Relaxed structures from a DFT study of Al on Si's site at the threading edge (a-type) dislocation in SiC (P63mc)

They can include metastable forms and reference structures, such as a clean host or a free molecule. Learned potentials proposed many of the starting structures, and made any amorphous part.

The defect in the dipole's cell (AlC240Si239, charge +1, net moment 2 μB), relaxed in r2SCAN:
480
Lattice="13.9724 -16.1839 0.0157 16.7774 16.1839 -0.0009 0 0 10.0766" pbc="T T T"
Si 19.752 -5.74 0.014
Si 3.012 -3.263 0.003
Si 11.869 -3.205 0.008
Si 14.913 -3.147 0.009
Si 18.045 -3.054 0.013
Si 9.968 -0.532 0.006
Si 16.035 -0.384 0.011
Si 23.337 -0.292 0.017
Si 7.637 2.07 0.015
Si 9.002 4.904 0.003
Si 4.824 -0.754 0.059
Si 19.169 -0.254 0.065
C 5.973 -3.462 1.842
C 7.391 -1.005 1.79
C 19.721 2.598 1.84
C 14.818 -13.956 1.9
C 10.42 -11.254 1.889
C 13.486 -11.273 1.898
C 16.611 -11.295 1.909
C 8.996 -8.599 1.881
C 12.037 -8.611 1.892
C 15.113 -8.586 1.902
C 18.234 -8.567 1.91
C 21.33 -8.543 1.912
C 7.486 -6.013 1.871
C 10.515 -5.981 1.882
C 13.536 -5.907 1.897
C 16.623 -5.848 1.902
C 19.763 -5.724 1.916
C 22.893 -5.746 1.909
C 8.94 -3.414 1.869
C 3.041 -3.238 1.887
C 11.868 -3.228 1.897
C 14.901 -3.167 1.902
C 18.03 -3.063 1.906
C 24.612 -3.074 1.905
C 21.376 -2.912 1.902
C 4.731 -0.619 1.93
C 1.852 -0.481 1.874
C 10.061 -0.541 1.896
C 12.992 -0.458 1.89
C 15.997 -0.386 1.894
C 26.52 -0.414 1.902
C 29.591 -0.442 1.899
C 23.409 -0.307 1.908
C 18.966 -0.133 1.902
C 7.47 1.955 1.904
C 4.033 2.145 1.892
C 10.779 2.212 1.894
C 13.883 2.301 1.883
C 25.481 2.303 1.882
C 28.5 2.251 1.893
C 16.847 2.408 1.853
C 22.585 2.482 1.859
C 5.811 4.8 1.897
C 8.96 4.857 1.904
C 12.097 4.974 1.893
C 15.154 5.043 1.88
C 24.189 5.024 1.875
C 18.151 5.118 1.872
C 21.18 5.138 1.876
C 22.724 7.649 1.875
C 10.461 7.667 1.895
C 13.56 7.701 1.887
C 16.611 7.726 1.881
C 19.653 7.699 1.877
C 21.207 10.225 1.87
C 18.185 10.343 1.881
C 12.053 10.388 1.889
C 15.139 10.382 1.885
C 16.824 13.038 1.886
C 13.765 13.064 1.888
Si 13.192 -14.857 2.53
Si 11.911 -12.162 2.527
Si 15.002 -12.174 2.528
Si 10.497 -9.495 2.524
Si 13.563 -9.495 2.528
Si 16.663 -9.481 2.53
Si 19.789 -9.508 2.531
Si 9.005 -6.867 2.52
Si 5.949 -6.821 2.519
Si 12.04 -6.848 2.525
Si 15.098 -6.785 2.529
Si 18.216 -6.711 2.532
Si 21.324 -6.674 2.535
Si 7.467 -4.304 2.512
Si 4.454 -4.243 2.512
Si 10.456 -4.242 2.519
Si 13.429 -4.121 2.527
Si 16.52 -4.039 2.536
Si 26.138 -4.006 2.534
Si 22.964 -3.916 2.54
Si 19.716 -3.844 2.546
Si 5.982 -1.765 2.518
Si 8.83 -1.698 2.523
Si 3.216 -1.473 2.537
Si 11.607 -1.442 2.529
Si 14.585 -1.378 2.526
Si 17.674 -1.277 2.541
Si 24.897 -1.304 2.54
Si 27.998 -1.347 2.533
Si 5.512 1.097 2.509
Si 9.324 1.167 2.521
Si 2.325 1.275 2.512
Si 12.454 1.316 2.517
Si 15.482 1.391 2.515
Si 26.914 1.357 2.529
Si 23.924 1.451 2.533
Si 18.385 1.564 2.505
Si 4.178 3.95 2.51
Si 7.403 3.862 2.512
Si 10.593 4.015 2.514
Si 13.683 4.091 2.515
Si 25.643 4.071 2.522
Si 16.694 4.165 2.512
Si 22.651 4.228 2.526
Si 19.672 4.301 2.524
Si 8.92 6.715 2.52
Si 12.033 6.778 2.518
Si 15.1 6.814 2.517
Si 18.127 6.849 2.518
Si 21.181 6.85 2.521
Si 24.23 6.76 2.52
Si 19.668 9.421 2.519
Si 10.475 9.497 2.519
Si 13.587 9.486 2.518
Si 16.643 9.479 2.519
Si 18.277 12.093 2.521
Si 15.26 12.15 2.518
Si 17.067 14.808 2.517
Si 21.781 -1.159 2.598
Si 21.102 1.784 2.622
C 5.978 -1.834 4.325
C 13.249 -14.863 4.428
C 11.935 -12.171 4.421
C 15.027 -12.182 4.427
C 10.505 -9.504 4.415
C 13.571 -9.503 4.423
C 16.672 -9.489 4.431
C 19.791 -9.524 4.439
C 9.005 -6.875 4.403
C 12.034 -6.857 4.415
C 5.947 -6.827 4.398
C 15.091 -6.799 4.428
C 18.218 -6.719 4.439
C 21.326 -6.685 4.442
C 4.451 -4.267 4.381
C 7.463 -4.324 4.386
C 10.436 -4.252 4.4
C 13.399 -4.139 4.421
C 16.491 -4.065 4.437
C 26.16 -4.012 4.435
C 8.785 -1.716 4.394
C 3.254 -1.506 4.409
C 11.545 -1.472 4.419
C 14.512 -1.401 4.419
C 28.058 -1.357 4.426
C 17.549 -1.339 4.389
C 24.968 -1.308 4.426
C 21.922 -1.226 4.412
C 5.589 1.091 4.427
C 9.262 1.166 4.43
C 2.388 1.271 4.42
C 12.385 1.303 4.421
C 26.968 1.346 4.421
C 15.413 1.37 4.413
C 23.978 1.426 4.412
C 18.3 1.631 4.36
C 21.127 1.621 4.391
C 4.196 3.938 4.417
C 7.402 3.855 4.42
C 10.576 4.002 4.418
C 13.66 4.075 4.414
C 25.66 4.059 4.416
C 16.666 4.168 4.408
C 22.664 4.204 4.402
C 19.675 4.278 4.4
C 8.919 6.703 4.422
C 12.028 6.768 4.418
C 15.093 6.81 4.411
C 18.125 6.838 4.401
C 21.181 6.841 4.398
C 24.234 6.754 4.405
C 19.668 9.41 4.396
C 10.48 9.488 4.424
C 13.594 9.481 4.415
C 16.651 9.47 4.406
C 15.287 12.142 4.41
C 18.295 12.079 4.4
C 17.121 14.795 4.412
C 22.97 -3.924 4.451
C 19.725 -3.829 4.451
Si 10.436 -11.263 5.046
Si 13.501 -11.281 5.046
Si 16.621 -11.303 5.046
Si 8.998 -8.608 5.042
Si 12.04 -8.62 5.045
Si 15.113 -8.595 5.047
Si 18.233 -8.572 5.05
Si 7.483 -6.033 5.038
Si 10.507 -5.993 5.042
Si 13.525 -5.92 5.046
Si 5.961 -3.516 5.036
Si 8.92 -3.444 5.043
Si 3.054 -3.268 5.032
Si 11.839 -3.25 5.044
Si 14.863 -3.18 5.045
Si 4.805 -0.671 5.009
Si 12.923 -0.476 5.049
Si 15.931 -0.41 5.034
Si 26.598 -0.421 5.049
Si 23.512 -0.318 5.039
Al 18.844 -0.088 5.048
Si 7.488 2.016 5.049
Si 4.068 2.136 5.041
Si 10.758 2.206 5.046
Si 28.541 2.241 5.05
Si 13.849 2.28 5.041
Si 16.807 2.403 5.039
Si 19.705 2.535 5.036
Si 22.595 2.452 5.041
Si 5.809 4.806 5.036
Si 8.968 4.86 5.031
Si 12.093 4.962 5.036
Si 15.142 5.035 5.037
Si 24.196 5.017 5.043
Si 18.146 5.099 5.038
Si 21.178 5.118 5.034
Si 22.719 7.637 5.038
Si 10.468 7.66 5.036
Si 13.563 7.694 5.037
Si 16.613 7.714 5.036
Si 19.651 7.685 5.036
Si 21.201 10.205 5.036
Si 18.191 10.328 5.034
Si 12.068 10.382 5.038
Si 15.154 10.372 5.037
Si 16.854 13.026 5.036
Si 13.801 13.057 5.036
Si 14.857 -13.964 5.051
Si 21.331 -8.551 5.052
Si 16.609 -5.859 5.051
Si 22.902 -5.763 5.058
Si 19.759 -5.734 5.052
Si 17.978 -3.051 5.053
Si 24.648 -3.077 5.057
Si 21.395 -2.939 5.089
Si 7.312 -1.074 5.127
Si 9.988 -0.568 5.063
Si 1.915 -0.495 5.057
Si 29.654 -0.451 5.054
Si 25.519 2.292 5.051
C 14.855 -13.964 6.944
C 13.497 -11.272 6.936
C 16.619 -11.303 6.94
C 10.434 -11.249 6.931
C 9.004 -8.58 6.921
C 12.04 -8.6 6.931
C 15.113 -8.588 6.94
C 18.234 -8.578 6.948
C 7.488 -5.999 6.911
C 10.502 -5.953 6.922
C 13.525 -5.901 6.935
C 16.616 -5.855 6.947
C 5.955 -3.498 6.894
C 8.888 -3.361 6.904
C 3.047 -3.27 6.903
C 11.826 -3.223 6.928
C 14.869 -3.169 6.937
C 5.145 -0.777 6.876
C 6.787 -0.81 6.89
C 9.819 -0.555 6.935
C 2.039 -0.503 6.939
C 12.881 -0.468 6.935
C 15.921 -0.415 6.926
C 26.598 -0.42 6.938
C 29.679 -0.449 6.942
C 23.549 -0.336 6.915
C 4.091 2.123 6.937
C 7.582 2.084 6.939
C 10.796 2.225 6.94
C 28.535 2.247 6.938
C 13.876 2.292 6.931
C 25.514 2.3 6.935
C 16.867 2.358 6.928
C 22.627 2.544 6.897
C 19.742 2.571 6.9
C 5.825 4.793 6.936
C 8.99 4.895 6.927
C 12.107 4.984 6.928
C 15.163 5.035 6.924
C 18.158 5.118 6.915
C 24.204 5.054 6.92
C 21.181 5.174 6.9
C 10.467 7.68 6.932
C 13.566 7.706 6.927
C 16.614 7.73 6.919
C 19.648 7.713 6.911
C 22.724 7.672 6.913
C 21.198 10.227 6.909
C 18.185 10.344 6.914
C 12.054 10.397 6.932
C 15.148 10.388 6.924
C 16.851 13.037 6.919
C 13.781 13.067 6.925
C 21.332 -8.551 6.951
C 19.754 -5.743 6.951
C 22.88 -5.736 6.956
C 18.004 -3.076 6.952
C 24.601 -3.064 6.951
C 21.312 -2.874 6.977
C 18.951 -0.331 6.973
Si 7.356 -2.571 7.547
Si 4.586 -2.486 7.542
Si 22.323 0.846 7.546
Si 21.189 3.477 7.545
Si 16.503 -13.102 7.573
Si 13.345 -13.047 7.569
Si 11.984 -10.37 7.566
Si 15.073 -10.386 7.568
Si 18.222 -10.429 7.57
Si 8.96 -10.316 7.564
Si 7.489 -7.716 7.559
Si 10.523 -7.709 7.563
Si 13.566 -7.691 7.566
Si 16.66 -7.671 7.569
Si 19.775 -7.61 7.571
Si 22.876 -7.589 7.574
Si 5.959 -5.184 7.556
Si 8.972 -5.109 7.561
Si 11.975 -5.009 7.563
Si 15.029 -4.966 7.566
Si 18.134 -4.886 7.567
Si 24.489 -4.865 7.57
Si 21.31 -4.773 7.577
Si 10.262 -2.337 7.56
Si 13.271 -2.259 7.562
Si 16.341 -2.198 7.564
Si 26.255 -2.192 7.569
Si 19.499 -2.055 7.581
Si 23.073 -2.082 7.572
Si 3.754 0.348 7.565
Si 8.115 0.337 7.568
Si 0.556 0.449 7.56
Si 11.251 0.449 7.568
Si 14.313 0.511 7.562
Si 25.154 0.536 7.568
Si 28.205 0.479 7.571
Si 17.325 0.577 7.57
Si 20.111 0.885 7.57
Si 5.83 2.928 7.572
Si 9.126 3.089 7.562
Si 12.285 3.192 7.561
Si 27.066 3.172 7.568
Si 15.325 3.255 7.559
Si 24.124 3.324 7.56
Si 18.25 3.383 7.556
Si 7.386 5.773 7.557
Si 10.52 5.859 7.557
Si 13.615 5.918 7.557
Si 16.641 5.975 7.556
Si 19.657 5.995 7.556
Si 22.712 5.957 7.56
Si 21.188 8.512 7.556
Si 12.02 8.597 7.557
Si 15.098 8.615 7.556
Si 18.143 8.597 7.555
Si 19.73 11.165 7.553
Si 13.634 11.287 7.555
Si 16.705 11.266 7.554
Si 18.425 13.907 7.554
Si 15.381 13.961 7.554
C 8.949 -10.31 9.445
C 7.492 -7.698 9.439
C 10.524 -7.701 9.449
C 5.964 -5.152 9.428
C 8.988 -5.09 9.441
C 4.531 -2.466 9.431
C 7.413 -2.54 9.4
C 3.57 0.376 9.436
C 8.307 0.368 9.422
C 22.043 0.858 9.438
C 15.362 3.279 9.44
C 24.093 3.326 9.433
C 18.294 3.395 9.423
C 21.201 3.533 9.412
C 16.653 5.985 9.441
C 19.661 6.016 9.436
C 22.718 5.977 9.436
C 21.194 8.528 9.438
C 15.094 8.624 9.449
C 18.139 8.609 9.443
C 19.718 11.176 9.444
C 16.688 11.278 9.448
C 18.377 13.92 9.445
C 15.333 13.97 9.449
C 14.433 -15.722 9.46
C 16.474 -13.093 9.474
C 13.308 -13.037 9.463
C 11.97 -10.362 9.457
C 15.063 -10.38 9.468
C 18.223 -10.434 9.478
C 13.567 -7.68 9.462
C 16.665 -7.667 9.471
C 19.775 -7.603 9.478
C 22.874 -7.583 9.478
C 11.989 -4.991 9.458
C 15.047 -4.953 9.465
C 18.151 -4.878 9.471
C 24.474 -4.857 9.471
C 21.312 -4.774 9.483
C 10.307 -2.31 9.452
C 13.32 -2.241 9.46
C 16.394 -2.183 9.468
C 26.207 -2.186 9.469
C 19.582 -2.067 9.502
C 23.022 -2.083 9.476
C 11.355 0.471 9.451
C 14.401 0.532 9.453
C 25.026 0.547 9.465
C 28.122 0.488 9.464
C 17.451 0.613 9.457
C 20.417 0.9 9.453
C 5.832 2.878 9.471
C 9.147 3.095 9.474
C 12.319 3.209 9.457
C 27.028 3.183 9.453
C 7.384 5.771 9.465
C 10.524 5.866 9.462
C 13.624 5.931 9.451
C 12.015 8.605 9.456
C 13.615 11.295 9.452
Si 14.799 -13.958 10.087
Si 13.475 -11.263 10.085
Si 16.6 -11.294 10.088
Si 10.413 -11.24 10.082
Si 8.997 -8.575 10.079
Si 12.035 -8.593 10.082
Si 15.109 -8.577 10.085
Si 18.232 -8.57 10.088
Si 21.33 -8.541 10.09
Si 7.488 -5.981 10.075
Si 10.513 -5.949 10.078
Si 13.539 -5.887 10.083
Si 16.628 -5.838 10.084
Si 22.881 -5.734 10.085
Si 5.957 -3.44 10.053
Si 8.922 -3.351 10.069
Si 24.572 -3.051 10.083
Si 21.311 -2.906 10.074
Si 7.124 -0.835 10.078
Si 1.903 -0.492 10.066
Si 12.982 -0.449 10.082
Si 26.496 -0.407 10.088
Si 29.591 -0.441 10.088
Si 4.027 2.125 10.073
Si 10.856 2.238 10.078
Si 13.941 2.308 10.074
Si 25.456 2.313 10.079
Si 28.48 2.255 10.085
Si 16.93 2.381 10.062
Si 22.562 2.535 10.062
Si 19.815 2.575 10.06
Si 5.824 4.796 10.073
Si 12.129 4.996 10.077
Si 15.184 5.047 10.072
Si 18.181 5.122 10.072
Si 24.183 5.053 10.075
Si 21.183 5.194 10.08
Si 10.472 7.687 10.075
Si 13.569 7.715 10.074
Si 16.618 7.733 10.075
Si 19.65 7.726 10.077
Si 22.727 7.682 10.076
Si 21.202 10.245 10.073
Si 18.174 10.348 10.076
Si 12.044 10.405 10.072
Si 15.135 10.394 10.074
Si 16.812 13.047 10.076
Si 13.745 13.077 10.073

The defect in the dipole's cell (AlC240Si239, charge +1), relaxed in r2SCAN:
480
Lattice="13.9724 -16.1839 0.0157 16.7774 16.1839 -0.0009 0 0 10.0766" pbc="T T T"
Si 21.334 -8.537 0.016
Si 19.743 -5.742 0.022
Si 22.878 -5.724 0.019
Si 3.004 -3.275 0.004
Si 8.898 -3.329 0.008
Si 11.846 -3.2 0.008
Si 18.019 -3.057 0.011
Si 21.3 -2.866 0.03
Si 9.947 -0.523 0.007
Si 12.964 -0.451 0.006
Si 16.024 -0.398 0.008
Si 19.155 -0.264 0.044
Si 23.346 -0.286 0.02
Si 4.053 2.106 0.012
Si 7.657 2.099 0.025
Si 10.86 2.242 0.004
Si 9.016 4.916 0.004
Si 4.8 -0.777 0.076
Si 7.107 -0.801 0.109
C 5.952 -3.478 1.847
C 22.62 2.499 1.834
C 19.733 2.585 1.832
C 14.847 -13.97 1.899
C 13.499 -11.277 1.897
C 16.633 -11.316 1.909
C 10.435 -11.248 1.884
C 9 -8.595 1.879
C 12.039 -8.605 1.891
C 15.116 -8.593 1.902
C 18.233 -8.567 1.909
C 21.333 -8.53 1.915
C 7.481 -6.011 1.873
C 10.5 -5.962 1.886
C 13.526 -5.907 1.897
C 16.61 -5.85 1.905
C 19.749 -5.722 1.915
C 22.881 -5.718 1.913
C 8.9 -3.36 1.884
C 3.016 -3.272 1.885
C 11.846 -3.224 1.896
C 14.877 -3.17 1.9
C 17.996 -3.064 1.905
C 24.605 -3.06 1.899
C 7.284 -0.754 1.938
C 4.669 -0.689 1.925
C 1.828 -0.498 1.875
C 10.033 -0.542 1.887
C 12.98 -0.459 1.893
C 16.004 -0.399 1.899
C 26.508 -0.408 1.902
C 29.578 -0.446 1.898
C 23.399 -0.287 1.911
C 18.987 -0.152 1.887
C 4.115 2.092 1.897
C 7.521 2.061 1.906
C 10.792 2.216 1.896
C 13.899 2.292 1.886
C 25.505 2.317 1.87
C 28.518 2.251 1.889
C 16.876 2.382 1.867
C 5.826 4.816 1.896
C 8.986 4.892 1.904
C 12.112 4.977 1.893
C 15.171 5.028 1.882
C 24.204 5.03 1.866
C 18.164 5.1 1.87
C 21.188 5.134 1.867
C 22.725 7.646 1.871
C 10.467 7.687 1.896
C 13.566 7.698 1.888
C 16.614 7.71 1.88
C 19.651 7.686 1.873
C 21.197 10.21 1.871
C 18.174 10.325 1.88
C 12.049 10.397 1.891
C 15.135 10.375 1.885
C 16.812 13.028 1.885
C 13.757 13.064 1.885
C 21.341 -2.82 1.988
Si 13.214 -14.863 2.525
Si 11.927 -12.161 2.522
Si 15.023 -12.187 2.524
Si 10.504 -9.488 2.521
Si 13.566 -9.497 2.526
Si 16.67 -9.499 2.529
Si 19.791 -9.508 2.53
Si 8.998 -6.858 2.52
Si 5.946 -6.82 2.518
Si 12.025 -6.838 2.525
Si 15.086 -6.793 2.529
Si 18.203 -6.72 2.535
Si 21.317 -6.664 2.536
Si 4.444 -4.254 2.513
Si 7.45 -4.295 2.514
Si 10.413 -4.21 2.522
Si 13.4 -4.122 2.527
Si 16.485 -4.046 2.534
Si 26.131 -3.996 2.535
Si 22.96 -3.876 2.549
Si 5.969 -1.78 2.51
Si 8.721 -1.613 2.523
Si 3.183 -1.511 2.532
Si 11.571 -1.439 2.523
Si 14.567 -1.385 2.524
Si 17.675 -1.291 2.53
Si 24.871 -1.294 2.528
Si 27.987 -1.347 2.529
Si 5.734 0.96 2.469
Si 2.376 1.25 2.505
Si 9.299 1.184 2.507
Si 12.452 1.317 2.516
Si 15.489 1.378 2.515
Si 26.933 1.361 2.522
Si 18.416 1.526 2.501
Si 23.961 1.469 2.516
Si 21.144 1.786 2.549
Si 4.217 3.909 2.502
Si 7.429 3.897 2.503
Si 10.602 4.021 2.513
Si 13.691 4.085 2.515
Si 16.71 4.147 2.51
Si 25.664 4.083 2.514
Si 22.668 4.244 2.508
Si 19.689 4.29 2.511
Si 8.93 6.731 2.519
Si 12.036 6.783 2.518
Si 15.104 6.804 2.516
Si 18.132 6.836 2.514
Si 21.183 6.85 2.515
Si 24.236 6.768 2.515
Si 19.662 9.411 2.517
Si 10.47 9.515 2.521
Si 13.583 9.487 2.518
Si 16.638 9.466 2.517
Si 15.252 12.147 2.517
Si 18.262 12.074 2.519
Si 17.054 14.801 2.515
Si 19.663 -3.857 2.558
Si 21.641 -0.928 2.579
C 5.95 -1.868 4.327
C 21.486 -0.15 4.334
C 21.227 1.472 4.341
C 13.262 -14.869 4.424
C 11.946 -12.17 4.418
C 15.038 -12.193 4.424
C 10.509 -9.497 4.412
C 13.57 -9.505 4.421
C 16.672 -9.508 4.431
C 19.793 -9.522 4.439
C 8.997 -6.874 4.403
C 12.021 -6.851 4.415
C 5.94 -6.835 4.397
C 15.076 -6.805 4.428
C 18.189 -6.749 4.442
C 21.315 -6.674 4.444
C 4.437 -4.285 4.385
C 7.448 -4.328 4.389
C 10.405 -4.238 4.405
C 13.371 -4.139 4.421
C 16.445 -4.062 4.438
C 26.15 -3.993 4.437
C 19.576 -3.924 4.43
C 23.002 -3.902 4.427
C 8.744 -1.69 4.402
C 3.225 -1.534 4.406
C 11.526 -1.467 4.417
C 14.508 -1.409 4.417
C 28.029 -1.357 4.423
C 17.599 -1.334 4.413
C 24.879 -1.284 4.416
C 5.671 1.046 4.415
C 9.273 1.18 4.424
C 2.412 1.253 4.416
C 12.403 1.304 4.42
C 15.444 1.356 4.414
C 26.983 1.352 4.415
C 18.385 1.484 4.402
C 24.031 1.492 4.401
C 4.22 3.918 4.413
C 7.42 3.87 4.417
C 10.589 4.008 4.417
C 13.676 4.066 4.414
C 16.704 4.117 4.407
C 25.68 4.08 4.408
C 19.711 4.197 4.39
C 22.667 4.208 4.384
C 8.924 6.715 4.422
C 12.032 6.769 4.418
C 15.103 6.788 4.411
C 18.137 6.801 4.399
C 21.177 6.826 4.392
C 24.234 6.755 4.399
C 19.659 9.394 4.395
C 10.474 9.498 4.427
C 13.589 9.478 4.415
C 16.646 9.45 4.405
C 15.276 12.135 4.409
C 18.279 12.062 4.399
C 17.103 14.785 4.41
Si 14.881 -13.976 5.047
Si 10.455 -11.25 5.042
Si 13.515 -11.286 5.043
Si 16.637 -11.325 5.042
Si 9.001 -8.602 5.039
Si 12.041 -8.613 5.043
Si 15.114 -8.605 5.046
Si 7.475 -6.03 5.039
Si 10.491 -5.979 5.042
Si 13.509 -5.92 5.045
Si 5.947 -3.523 5.045
Si 8.886 -3.417 5.048
Si 3.041 -3.287 5.033
Si 11.81 -3.244 5.044
Si 14.829 -3.189 5.048
Si 4.782 -0.709 5.001
Si 12.902 -0.475 5.049
Si 15.905 -0.412 5.047
Si 26.574 -0.409 5.044
Si 23.488 -0.188 5.036
Si 7.509 2.019 5.04
Si 4.115 2.105 5.023
Si 10.762 2.209 5.04
Si 28.562 2.241 5.046
Si 13.859 2.276 5.043
Si 25.562 2.325 5.048
Si 19.777 2.461 5.048
Si 22.646 2.486 5.025
Si 5.825 4.802 5.033
Si 8.975 4.867 5.03
Si 12.1 4.962 5.035
Si 15.161 5.011 5.037
Si 24.211 5.025 5.035
Si 18.174 5.059 5.035
Si 21.186 5.11 5.029
Si 22.719 7.634 5.035
Si 10.468 7.666 5.037
Si 13.567 7.688 5.036
Si 16.62 7.693 5.035
Si 19.651 7.674 5.034
Si 21.193 10.196 5.037
Si 18.184 10.316 5.034
Si 12.062 10.392 5.038
Si 15.15 10.365 5.036
Si 16.845 13.018 5.035
Si 13.792 13.056 5.035
Si 18.226 -8.592 5.051
Si 21.331 -8.548 5.052
Si 16.588 -5.869 5.052
Si 19.713 -5.771 5.053
Si 22.899 -5.744 5.054
Al 21.276 -3.167 5.125
Si 17.945 -3.11 5.059
Si 24.622 -3.065 5.055
Si 7.254 -1.009 5.093
Si 9.959 -0.561 5.065
Si 1.907 -0.507 5.056
Si 29.644 -0.454 5.052
Si 18.87 -0.197 5.058
Si 16.847 2.356 5.051
C 14.867 -13.971 6.941
C 13.506 -11.274 6.933
C 16.63 -11.313 6.938
C 10.444 -11.245 6.927
C 9.005 -8.578 6.918
C 12.04 -8.597 6.929
C 15.115 -8.592 6.939
C 18.233 -8.582 6.95
C 7.482 -5.998 6.913
C 10.491 -5.946 6.924
C 13.516 -5.901 6.935
C 16.606 -5.857 6.948
C 5.949 -3.5 6.905
C 3.035 -3.283 6.902
C 8.865 -3.348 6.913
C 11.809 -3.22 6.928
C 14.851 -3.172 6.938
C 5.126 -0.786 6.875
C 6.767 -0.807 6.889
C 2.03 -0.513 6.937
C 9.806 -0.548 6.942
C 12.873 -0.47 6.935
C 29.672 -0.454 6.939
C 15.915 -0.424 6.929
C 26.589 -0.418 6.932
C 18.946 -0.328 6.905
C 23.538 -0.323 6.907
C 4.111 2.111 6.927
C 7.592 2.09 6.937
C 10.805 2.228 6.936
C 28.545 2.247 6.934
C 13.889 2.286 6.932
C 16.885 2.344 6.929
C 25.529 2.309 6.929
C 22.637 2.547 6.882
C 19.764 2.555 6.897
C 5.835 4.796 6.935
C 9.001 4.902 6.926
C 12.118 4.984 6.928
C 15.177 5.022 6.923
C 18.173 5.101 6.909
C 24.211 5.057 6.91
C 21.188 5.169 6.892
C 10.47 7.689 6.932
C 13.57 7.703 6.926
C 16.619 7.716 6.917
C 19.649 7.704 6.908
C 22.724 7.669 6.909
C 21.194 10.22 6.909
C 18.18 10.333 6.913
C 12.049 10.403 6.932
C 15.144 10.382 6.923
C 16.842 13.03 6.918
C 13.773 13.067 6.924
C 21.334 -8.545 6.951
C 19.744 -5.743 6.96
C 22.869 -5.717 6.96
C 17.991 -3.082 6.957
C 24.583 -3.053 6.952
C 21.28 -2.831 7.046
Si 4.574 -2.495 7.544
Si 24.141 3.331 7.549
Si 21.204 3.48 7.54
Si 13.362 -13.05 7.567
Si 16.525 -13.114 7.57
Si 11.996 -10.367 7.563
Si 15.085 -10.394 7.566
Si 18.231 -10.436 7.57
Si 8.971 -10.31 7.558
Si 7.49 -7.711 7.558
Si 10.522 -7.701 7.562
Si 13.566 -7.692 7.565
Si 16.659 -7.678 7.57
Si 19.774 -7.615 7.575
Si 22.874 -7.581 7.575
Si 5.954 -5.182 7.561
Si 8.959 -5.093 7.565
Si 11.963 -5.005 7.563
Si 15.016 -4.971 7.567
Si 18.122 -4.895 7.574
Si 24.483 -4.856 7.572
Si 21.298 -4.76 7.605
Si 7.336 -2.544 7.568
Si 10.241 -2.329 7.564
Si 13.25 -2.261 7.564
Si 16.322 -2.212 7.567
Si 26.247 -2.191 7.566
Si 19.506 -2.082 7.583
Si 23.048 -2.075 7.573
Si 3.754 0.338 7.566
Si 8.087 0.336 7.586
Si 0.558 0.443 7.559
Si 11.236 0.45 7.57
Si 14.299 0.505 7.567
Si 25.159 0.544 7.562
Si 28.206 0.479 7.567
Si 17.305 0.577 7.565
Si 20.119 0.874 7.56
Si 22.331 0.855 7.551
Si 5.845 2.925 7.571
Si 9.133 3.093 7.56
Si 12.288 3.191 7.56
Si 15.333 3.247 7.561
Si 27.084 3.179 7.565
Si 18.266 3.373 7.55
Si 7.392 5.775 7.557
Si 10.525 5.865 7.557
Si 13.623 5.915 7.556
Si 16.652 5.965 7.553
Si 19.664 5.992 7.553
Si 22.72 5.96 7.553
Si 21.189 8.511 7.555
Si 12.022 8.601 7.556
Si 15.101 8.61 7.554
Si 18.144 8.591 7.553
Si 19.725 11.158 7.554
Si 13.632 11.287 7.555
Si 16.702 11.261 7.554
Si 18.419 13.899 7.554
Si 15.376 13.958 7.553
C 8.958 -10.306 9.44
C 7.493 -7.696 9.438
C 10.524 -7.693 9.45
C 5.959 -5.152 9.432
C 8.977 -5.076 9.448
C 4.517 -2.48 9.427
C 7.395 -2.502 9.435
C 3.562 0.366 9.434
C 8.287 0.376 9.443
C 17.454 0.596 9.449
C 20.412 0.886 9.438
C 22.045 0.862 9.433
C 27.042 3.188 9.448
C 15.377 3.265 9.445
C 24.106 3.332 9.418
C 18.303 3.383 9.417
C 21.207 3.529 9.405
C 16.664 5.973 9.439
C 19.668 6.009 9.43
C 22.724 5.976 9.429
C 21.195 8.522 9.436
C 15.1 8.618 9.447
C 18.14 8.598 9.44
C 19.712 11.163 9.442
C 16.685 11.271 9.447
C 18.369 13.911 9.444
C 15.328 13.967 9.447
C 14.429 -15.728 9.459
C 16.495 -13.104 9.473
C 13.322 -13.04 9.461
C 11.981 -10.359 9.455
C 15.074 -10.385 9.467
C 18.231 -10.434 9.477
C 13.569 -7.681 9.462
C 16.665 -7.667 9.471
C 19.775 -7.599 9.48
C 22.875 -7.57 9.48
C 11.981 -4.988 9.458
C 15.037 -4.954 9.466
C 18.14 -4.877 9.477
C 21.302 -4.752 9.517
C 24.471 -4.849 9.473
C 10.294 -2.304 9.453
C 13.304 -2.241 9.46
C 16.375 -2.189 9.467
C 26.203 -2.182 9.465
C 19.551 -2.054 9.504
C 23.018 -2.067 9.486
C 11.349 0.474 9.452
C 14.399 0.523 9.457
C 28.119 0.489 9.46
C 25.026 0.555 9.46
C 5.849 2.885 9.469
C 9.168 3.111 9.467
C 12.332 3.208 9.458
C 7.395 5.78 9.464
C 10.539 5.878 9.461
C 13.638 5.927 9.451
C 12.022 8.61 9.455
C 13.615 11.295 9.451
Si 22.58 2.542 10.041
Si 19.823 2.568 10.042
Si 14.818 -13.965 10.086
Si 13.487 -11.266 10.083
Si 16.615 -11.307 10.088
Si 10.426 -11.234 10.077
Si 9 -8.568 10.076
Si 12.036 -8.588 10.081
Si 15.112 -8.583 10.085
Si 18.233 -8.575 10.088
Si 7.483 -5.975 10.078
Si 10.501 -5.937 10.081
Si 13.528 -5.888 10.083
Si 16.616 -5.843 10.087
Si 5.95 -3.436 10.062
Si 14.888 -3.153 10.084
Si 24.571 -3.044 10.083
Si 1.9 -0.5 10.068
Si 26.497 -0.405 10.086
Si 29.591 -0.443 10.087
Si 13.944 2.302 10.076
Si 25.474 2.321 10.068
Si 28.496 2.255 10.081
Si 16.941 2.368 10.063
Si 5.835 4.795 10.074
Si 12.138 4.997 10.076
Si 15.194 5.039 10.072
Si 18.19 5.115 10.067
Si 24.196 5.06 10.065
Si 21.192 5.196 10.071
Si 10.477 7.697 10.076
Si 13.575 7.713 10.073
Si 16.622 7.726 10.072
Si 19.653 7.723 10.073
Si 22.73 7.684 10.073
Si 21.199 10.243 10.075
Si 18.17 10.34 10.075
Si 12.044 10.411 10.073
Si 15.134 10.391 10.073
Si 16.808 13.042 10.075
Si 13.743 13.078 10.071
